Relaxed structures from a DFT study of an O vacancy near the interface of Al2O3 on GaN(0001)

They can include metastable forms and reference structures, such as a clean host or a free molecule. Learned potentials proposed many of the starting structures, and made any amorphous part.

A periodic cell (Al104Ga150H8N150O157, charge +2), relaxed in HSE06:
569
Lattice="11.037 11.47 0 -11.92 11.47 0 -0.3313 -0.3754 23.6772" pbc="T T T"
N 0.795 10.077 0.023
N -4.056 16.964 0.022
N 0.349 21.561 0.05
N 2.527 4.009 0.082
N -3.605 5.505 0.072
N 4.751 6.27 0.148
N 6.966 8.553 0.14
N -3.184 13.926 0.118
N 8.319 13.929 0.142
N 2.096 15.459 0.063
N -0.959 16.248 0.134
N 0.339 1.691 0.211
N -0.519 4.79 0.16
N -4.526 8.557 0.165
N -7.581 9.367 0.192
N 3.917 9.375 0.18
N -5.386 11.646 0.242
N 6.107 11.647 0.238
N -0.104 13.153 0.195
N 4.303 17.738 0.177
N 1.69 7.064 0.259
N -1.434 7.838 0.305
N -2.323 10.887 0.275
N 9.159 10.882 0.285
N 1.243 18.529 0.252
N -1.869 19.294 0.272
Ga 2.544 10.62 0.744
Ga -6.763 12.962 0.676
Ga 4.733 12.952 0.693
Ga -9.759 13.67 0.711
Ga 1.709 13.664 0.717
Ga -4.571 15.211 0.672
Ga 6.937 15.212 0.7
Ga -7.609 15.945 0.747
Ga -0.99 3.012 0.804
Ga 1.235 5.245 0.818
Ga -1.893 6.011 0.832
Ga -4.924 6.754 0.787
Ga 3.488 7.575 0.813
Ga 0.345 8.352 0.839
Ga -5.819 9.834 0.836
Ga 5.681 9.83 0.828
Ga -8.937 10.633 0.754
Ga -0.514 11.33 0.791
Ga -1.449 14.472 0.776
Ga 3.872 15.946 0.761
Ga 0.792 16.71 0.799
Ga -2.345 17.473 0.798
Ga -5.363 18.22 0.759
Ga 3.037 19.048 0.826
Ga -0.101 19.826 0.835
Ga -0.955 22.811 0.812
Ga -2.799 9.086 0.89
Ga 8.691 9.076 0.879
Ga -3.623 12.198 0.853
Ga 7.871 12.2 0.864
N 2.112 2.209 2.684
N -0.974 2.978 2.748
N 4.305 4.499 2.712
N -4.951 6.789 2.742
N 6.529 6.792 2.722
N 3.44 7.569 2.75
N -8.942 10.628 2.717
N 2.541 10.626 2.702
N -0.526 11.374 2.733
N -6.739 12.921 2.668
N 4.746 12.917 2.67
N 1.671 13.675 2.676
N -1.421 14.444 2.722
N -4.529 15.206 2.672
N 6.956 15.202 2.689
N 3.865 15.962 2.716
N 0.789 16.734 2.738
N -2.31 17.489 2.747
N 1.23 5.268 2.757
N -1.866 6.02 2.774
N 0.355 8.333 2.771
N -2.76 9.094 2.811
N 8.723 9.093 2.803
N -5.837 9.859 2.77
N 5.651 9.86 2.762
N 10.951 11.38 2.752
N -3.635 12.165 2.778
N 7.849 12.165 2.788
N 2.992 19.037 2.76
N -0.091 19.804 2.768
Ga 2.992 12.408 3.343
Ga -6.284 14.694 3.333
Ga 5.2 14.69 3.342
Ga 0.356 1.701 3.375
Ga 2.551 3.982 3.369
Ga -0.533 4.756 3.404
Ga -3.64 5.504 3.374
Ga 4.764 6.279 3.358
Ga 1.677 7.048 3.397
Ga -1.421 7.81 3.395
Ga -4.528 8.573 3.409
Ga 6.958 8.57 3.404
Ga -7.615 9.362 3.378
Ga 3.873 9.36 3.37
Ga 0.796 10.114 3.398
Ga -2.303 10.887 3.395
Ga 9.179 10.884 3.407
Ga -5.418 11.662 3.367
Ga 6.07 11.658 3.374
Ga -8.49 12.413 3.35
Ga -0.092 13.168 3.354
Ga -3.2 13.96 3.366
Ga 8.287 13.956 3.387
Ga 2.107 15.45 3.364
Ga -0.98 16.224 3.379
Ga -4.083 16.975 3.357
Ga 4.317 17.748 3.364
Ga 1.228 18.518 3.393
Ga -1.864 19.276 3.39
Ga 0.351 21.586 3.407
N 0.345 1.698 5.334
N 2.538 3.988 5.331
N -3.636 5.517 5.325
N 4.756 6.295 5.315
N 1.665 7.044 5.344
N -1.419 7.81 5.342
N 6.964 8.593 5.348
N -7.62 9.36 5.329
N 3.867 9.358 5.321
N 0.784 10.107 5.34
N -2.302 10.884 5.341
N -5.411 11.657 5.318
N 6.075 11.657 5.322
N -8.502 12.412 5.314
N 2.983 12.41 5.3
N -0.098 13.167 5.309
N -3.189 13.946 5.323
N 8.294 13.943 5.343
N -6.284 14.702 5.299
N 5.199 14.698 5.3
N 2.096 15.457 5.319
N -0.982 16.225 5.333
N -4.077 16.994 5.312
N 4.311 17.761 5.316
N 1.216 18.517 5.34
N -1.862 19.283 5.34
N -0.538 4.753 5.357
N -4.521 8.589 5.351
N 9.18 10.886 5.356
N 0.337 21.581 5.352
Ga 4.31 4.508 5.932
Ga -6.739 12.925 5.949
Ga -4.521 15.216 5.948
Ga 3.871 15.971 5.928
Ga -0.093 -0.08 6
Ga 2.1 2.208 5.983
Ga -0.975 2.967 5.99
Ga 1.222 5.265 5.996
Ga -1.872 6.027 5.97
Ga -4.956 6.796 5.953
Ga 6.526 6.803 5.951
Ga 3.429 7.571 5.955
Ga 0.343 8.32 5.981
Ga -2.739 9.092 5.965
Ga 8.741 9.096 5.978
Ga -5.852 9.874 5.955
Ga 5.633 9.876 5.96
Ga -8.941 10.633 5.978
Ga 2.545 10.631 5.964
Ga -0.533 11.387 5.973
Ga -3.64 12.157 5.951
Ga 7.842 12.155 5.975
Ga 4.744 12.922 5.952
Ga 1.659 13.673 5.963
Ga -1.418 14.438 5.963
Ga 6.959 15.209 5.965
Ga 0.777 16.735 5.979
Ga -2.314 17.5 5.959
Ga 2.984 19.039 5.951
Ga -0.103 19.795 5.986
N -4.076 3.741 7.919
N 4.304 4.523 7.884
N -1.88 6.025 7.921
N -4.951 6.814 7.9
N 6.533 6.828 7.9
N -8.062 7.576 7.902
N 3.417 7.579 7.909
N 0.342 8.309 7.933
N -2.725 9.088 7.914
N 8.758 9.1 7.931
N -5.858 9.887 7.906
N 5.626 9.894 7.91
N -8.955 10.635 7.932
N 2.533 10.634 7.912
N -0.524 11.374 7.924
N -3.643 12.147 7.907
N 7.841 12.147 7.932
N -6.752 12.931 7.904
N 4.732 12.929 7.9
N 1.649 13.675 7.924
N -1.413 14.43 7.926
N -4.518 15.222 7.904
N 3.868 15.982 7.873
N 0.767 16.738 7.949
N -2.319 17.501 7.912
N -0.103 19.791 7.942
N -0.083 -0.085 7.961
N 2.088 2.212 7.954
N -0.971 2.959 7.954
N 1.208 5.265 7.973
Ga -6.724 6.299 8.489
Ga 4.763 6.314 8.493
Ga -4.512 8.618 8.501
Ga 6.97 8.634 8.519
Ga -7.624 9.363 8.534
Ga 3.861 9.37 8.534
Ga -2.296 10.88 8.538
Ga -5.42 11.674 8.547
Ga -3.193 13.93 8.52
Ga -6.295 14.717 8.501
Ga 5.183 14.708 8.522
Ga 2.121 15.458 8.523
Ga -4.083 17.014 8.547
Ga 0.335 1.681 8.632
Ga -2.75 2.459 8.556
Ga 2.562 3.993 8.553
Ga -0.586 4.755 8.586
Ga -3.644 5.532 8.556
Ga 1.668 7.058 8.585
Ga -1.418 7.792 8.575
Ga -10.701 10.089 8.614
Ga 0.787 10.083 8.576
Ga 9.185 10.889 8.584
Ga 6.059 11.681 8.571
Ga -8.506 12.408 8.573
Ga 2.98 12.407 8.563
Ga -0.104 13.14 8.589
Ga -1.021 16.227 8.56
Ga 1.224 18.532 8.568
Ga -1.861 19.267 8.583
N -6.717 6.317 10.417
N 4.779 6.339 10.423
N -4.507 8.669 10.435
N -6.302 14.739 10.446
N -2.748 2.465 10.499
N 2.591 3.994 10.533
N -3.676 5.539 10.52
N -1.412 7.763 10.534
N 6.979 8.698 10.455
N -7.638 9.373 10.479
N 3.849 9.383 10.478
N 0.801 10.018 10.531
N -2.281 10.884 10.478
N 9.21 10.905 10.535
N -5.454 11.72 10.513
N 6.025 11.738 10.531
N -8.527 12.411 10.545
N 2.954 12.405 10.521
N -3.194 13.935 10.464
N 5.174 14.73 10.462
N 2.145 15.458 10.479
N -1.051 16.224 10.538
N -4.113 17.022 10.515
N -1.856 19.236 10.542
N 0.332 1.658 10.646
N -0.625 4.755 10.563
N 1.686 7.027 10.582
N -10.69 10.031 10.586
N -0.115 13.101 10.584
N 1.241 18.509 10.555
Ga 1.193 5.219 11.036
Ga -4.984 6.871 11.044
Ga -4.529 15.209 11.02
Ga 0.773 16.695 10.989
Ga -4.097 3.73 11.063
Ga 4.371 4.587 11.078
Ga 6.514 6.899 11.065
Ga -8.007 7.584 11.086
Ga 3.478 7.601 11.088
Ga -2.72 9.113 11.054
Ga 8.77 9.127 11.091
Ga -5.861 9.913 11.06
Ga 5.612 9.944 11.089
Ga -3.64 12.14 11.135
Ga -6.783 13.003 11.124
Ga 1.661 13.69 11.129
Ga -1.446 14.406 11.097
Ga 3.91 16.031 11.084
Ga 2.102 2.227 11.168
Ga -1.023 2.95 11.172
Ga -8.947 10.613 11.187
Ga 2.525 10.62 11.16
Ga -0.529 11.258 11.214
Ga 7.827 12.154 11.189
Ga 4.676 13.005 11.192
Ga -1.962 6.041 11.271
Ga 0.332 8.255 11.252
Ga -12 11.287 11.298
Ga -2.387 17.501 11.259
Ga -0.109 19.714 11.256
H -3.585 12.067 12.667
H 7.859 12.102 12.731
O -4.942 7.37 12.812
O 6.609 7.443 12.823
O 0.672 16.509 12.826
O 1.001 4.958 12.866
O -7.647 7.488 12.898
O 3.868 7.547 12.895
O -2.455 8.965 12.884
O -6.171 9.941 12.881
O 5.265 10.035 12.913
O -4.602 14.879 12.866
O 6.874 14.863 12.896
O -7.13 16.303 12.939
O -2.815 20.461 12.924
O -0.283 10.607 12.983
O 2.503 10.857 13.047
O 4.276 13.438 13.002
O -7.163 13.535 12.954
O 1.422 13.935 12.961
O -1.507 14.491 13.035
O 4.258 16.22 12.957
O 1.928 2.395 13.09
O -1.059 2.983 13.129
O -2.495 6.176 13.134
O -8.907 10.877 13.067
O -2.868 17.623 13.129
O -0.684 22.241 13.113
O 0.234 7.863 13.174
O -0.191 19.353 13.191
Al -3.4 7.701 13.627
Al -6.238 14.913 13.743
Al 0.115 15.029 13.744
Al -3.749 19.17 13.658
Al 0.599 3.449 13.792
Al -6.205 8.327 13.801
Al 5.3 8.412 13.791
Al -3.157 14.414 13.814
Al 5.176 14.796 13.779
Al -2.756 2.943 13.943
Al 4.047 6.132 13.931
Al 0.831 6.369 13.935
Al 3.543 17.534 13.937
Al 0.39 17.841 13.938
Al -0.97 9.182 14.027
Al -7.335 10.769 13.957
Al 4.068 10.945 13.972
Al -8.56 13.617 14.121
Al -1.331 20.714 14.068
Al 1.043 11.138 14.152
Al -10.353 11.244 14.3
Al 2.514 13.838 14.373
O -3.362 12.836 14.625
O 2.45 6.013 14.708
O -4.55 8.612 14.838
O -0.147 12.33 14.84
O 8.222 12.825 14.788
O -0.712 16.686 14.834
O 1.959 17.653 14.808
O -0.377 5.509 14.9
Al -2.17 5.828 14.903
O 6.983 8.674 14.854
O -6.415 11.928 14.946
Al -2.553 17.218 14.906
O -6.399 6.836 15.049
O 5.144 6.926 15.014
O -7.252 9.352 15.002
O 4.13 9.413 14.985
O 5.085 11.92 15.048
O -7.785 14.983 15.009
O 0.415 1.016 15.09
O -1.914 7.725 15.118
O -2.081 10.283 15.127
O 3.734 14.983 15.08
O -2.931 15.483 15.144
O -2.256 19.109 15.104
O -2.444 4.077 15.229
O 9.47 10.286 15.222
Al -1.871 12.007 15.167
O -8.853 12.173 15.157
O 2.64 12.221 15.163
O 6.283 14.453 15.223
O 0.647 9.783 15.276
O -5.321 14.503 15.274
O 0.979 14.552 15.283
O 0.267 21.24 15.271
Al 9.725 12.013 15.353
O 1.258 3.487 15.517
Al -4.922 12.644 15.54
Al 6.58 12.64 15.6
O -4.373 17.403 15.633
O -3.955 5.949 15.692
Al -3.53 9.639 15.896
Al 8.006 9.653 15.957
Al -4.999 7.32 16.13
Al 6.551 7.325 16.085
Al 2.221 4.995 16.154
Al -4.002 4.234 16.324
Al -4.356 15.692 16.314
Al 0.158 13.303 16.392
O -4.219 11.11 16.494
Al -7.421 12.193 16.489
Al 4.02 12.39 16.515
Al -0.312 4.991 16.633
Al 4.391 9.367 16.642
O 7.198 11.065 16.576
O -1.638 12.918 16.638
Al -0.614 16.423 16.638
Al 1.918 17.918 16.562
Al 0.58 2.006 16.677
Al -7.454 9.075 16.689
Al -7.249 15.12 16.735
Al 3.865 15.389 16.8
O -1.146 1.316 16.907
O -8.98 8.191 16.853
O -2.196 17.252 16.913
Al 0.526 20.667 16.907
Al -1.91 7.721 17.044
Al 0.498 10.123 16.987
O 0.282 17.818 17.025
Al -2.28 19.042 17.033
O -1.753 5.945 17.054
O 1.069 5.86 17.077
O -3.579 8.312 17.089
O -3.932 19.728 17.065
O -5.751 12.882 17.154
O 5.689 12.941 17.207
O 5.344 8.084 17.322
O -8.053 13.651 17.292
O 3.44 4.791 17.379
O -6.2 7.984 17.365
O -5.826 15.913 17.437
O 5.467 15.961 17.393
O -1.145 20.358 17.434
O -0.889 9.114 17.485
O -7.512 10.682 17.451
O 3.98 10.815 17.473
O 0.761 11.914 17.457
O 3.301 13.818 17.457
O -0.355 14.868 17.473
O 2.785 16.671 17.466
O -0.245 3.465 17.556
O -2.968 3.842 17.797
O -3.286 15.235 17.764
Al -1.873 2.471 18.033
Al -4.72 11.842 18.043
Al -2.227 13.866 17.963
Al 6.694 11.871 18.09
O -10.422 12.859 18.097
O 1.571 9.734 18.428
O -9.929 9.881 18.495
Al -2.416 5.387 18.729
O -3.339 12.638 18.708
Al -2.836 16.786 18.686
O 8.043 12.68 18.764
Al -8.646 13.778 18.943
Al 5.066 7.669 19.048
O -2.221 18.627 18.957
O -1.759 7.315 19.073
Al -6.42 7.669 19.098
Al -1.64 20.796 19.111
Al 2.922 5.263 19.233
O -5.586 10.843 19.224
O 5.882 10.808 19.246
Al 1.094 11.327 19.22
Al -10.399 11.47 19.231
Al -6.022 16.106 19.244
Al 5.512 16.144 19.204
O 2.074 3.641 19.327
O 4.633 6.007 19.328
O 3.734 8.809 19.326
Al -1.294 9.216 19.266
O 8.675 10.118 19.341
Al 3.111 13.845 19.251
O -1.079 22.497 19.327
Al 0.259 3.481 19.443
O -7.751 8.806 19.419
O -2.84 10.149 19.429
Al 4.056 10.649 19.363
Al -7.407 10.654 19.36
O -1.18 13.539 19.423
Al -0.099 14.937 19.398
O 1.74 15.05 19.375
O -1.16 16.393 19.364
Al 2.49 16.784 19.385
O -0.797 4.982 19.481
O -6.811 5.991 19.451
O 1.69 6.612 19.483
O -0.622 10.924 19.464
O 2.816 12.071 19.487
O 1.255 18.099 19.498
O -0.933 2.185 19.57
Al 1.937 8.388 19.628
O -8.555 12.066 19.603
O -3.92 5.25 19.736
Al -2.044 11.926 19.706
Al 9.404 11.975 19.687
O -7.137 14.733 19.653
O -4.348 16.644 19.704
Al 1.483 19.916 19.659
O 4.549 14.742 19.763
Al -0.629 18.112 19.767
Al -0.162 6.652 19.855
O 6.487 8.108 19.913
Al -4.422 9.737 19.907
Al 7.103 9.701 19.862
O -5.003 8.132 19.957
O -0.343 19.943 20.047
O 0.145 8.48 20.128
O -10.355 11.2 21.155
O 1.169 11.157 21.155
O 0.53 3.649 21.336
O 3.071 5.101 21.259
O -7.514 10.618 21.316
O 3.948 10.638 21.272
O -5.19 13.59 21.336
O 0.099 15.102 21.301
O 2.636 16.562 21.292
O 2.077 8.64 21.449
O -2.608 12.116 21.419
O 8.881 12.082 21.426
O 6.331 13.522 21.411
O 2.985 13.722 21.439
O -9.463 8.663 21.472
Al -6.701 14.413 21.542
O -6.113 16.259 21.471
O -1.16 17.753 21.509
O -2.511 3.868 21.619
O -5.637 4.793 21.598
O -0.698 6.318 21.59
O 7.242 9.752 21.627
O -8.522 13.749 21.556
O -2.934 15.31 21.575
Al -4.304 16.593 21.636
Al -3.855 5.151 21.709
O -3.471 6.94 21.749
O -6.668 7.643 21.745
O 4.828 7.645 21.709
O -1.484 9.247 21.706
O -4.285 9.787 21.671
Al -8.766 11.929 21.687
Al 2.7 11.905 21.738
Al 4.901 14.438 21.659
O -3.899 18.389 21.708
O -1.885 20.724 21.732
Al 0.493 9.556 21.754
Al 0.026 21.079 21.788
Al 2.24 3.65 21.865
Al -4.864 8.083 21.911
Al 6.635 8.062 21.881
Al -3.586 13.607 21.915
Al 7.948 13.599 21.935
Al 1.801 15.095 21.859
Al -1.307 15.98 21.945
Al -0.87 4.529 21.966
Al 4.463 5.892 21.961
Al -7.834 9.007 22.017
Al 3.676 9.006 22.01
Al 4.044 17.365 21.996
Al -2.733 10.479 22.134
Al 8.767 10.463 22.147
Al -2.285 18.981 22.122
Al -1.859 7.523 22.16
H -0.019 1.298 22.87
H 1.349 6.707 22.919
H -5.681 11.232 22.901
H 5.827 11.256 22.897
H -0.462 12.76 22.854
H 0.91 18.189 22.911
N -6.663 14.343 23.645
N -8.829 11.983 23.66
N 2.658 11.99 23.662
N 4.825 14.338 23.667
